Relaxed crystal structures

SnSb2 (P-3m1), relaxed in r2SCAN+rVV10:
{"group": "P-3m1", "cell": {"a": 4.369, "c": 16.054}, "sites": [["Sn", "1a", 0, 0, 0], ["Sb", "2d", "1/3", "2/3", 0.1133], ["Sn", "2d", "2/3", "1/3", 0.2108], ["Sb", "2c", 0, 0, 0.3385], ["Sb", "2d", "1/3", "2/3", 0.4344]]}

Sn2SbTe (P4/nmm), relaxed in r2SCAN+rVV10:
{"group": "P4/nmm", "origin": 2, "cell": {"a": 4.356, "c": 12.576}, "sites": [["Sn", "2c", 0.25, 0.25, 0.1176], ["Sn", "2c", 0.25, 0.25, 0.6299], ["Sb", "2c", 0.25, 0.25, 0.8759], ["Te", "2c", 0.25, 0.25, 0.3766]]}

PbSnTe2 (P21/m), relaxed in r2SCAN+rVV10:
{"group": "P2_1/m", "cell": {"a": 12.521, "b": 4.55, "c": 4.661, "beta": 90.51}, "sites": [["Sn", "2e", 0.124, 0.25, 0.1033], ["Te", "2e", 0.8656, 0.25, 0.4712], ["Pb", "2e", 0.6256, 0.25, 0.4099], ["Te", "2e", 0.3589, 0.25, 0.0424]]}

NaSn2As2 (R-3m), relaxed in LDA:
{"group": "R-3m", "cell": {"a": 3.969, "c": 26.964}, "sites": [["Na", "3a", 0, 0, 0], ["As", "6c", 0, 0, 0.406], ["Sn", "6c", 0, 0, 0.2103]]}

NaSn2Sb2 (R-3m), relaxed in r2SCAN+rVV10:
{"group": "R-3m", "cell": {"a": 4.298, "c": 59.579}, "sites": [["Sn", "6c", 0, 0, 0.0255], ["Sb", "6c", 0, 0, 0.2838], ["Na", "6c", 0, 0, 0.088], ["Sb", "6c", 0, 0, 0.4559], ["Sn", "6c", 0, 0, 0.1477]]}

NaSn2Sb2 (R3m), relaxed in r2SCAN+rVV10:
{"group": "R3m", "cell": {"a": 4.299, "c": 28.702}, "sites": [["Na", "3a", 0, 0, 0], ["Sb", "3a", 0, 0, 0.4068], ["Sn", "3a", 0, 0, 0.1247], ["Sb", "3a", 0, 0, 0.8725], ["Sn", "3a", 0, 0, 0.5902]]}
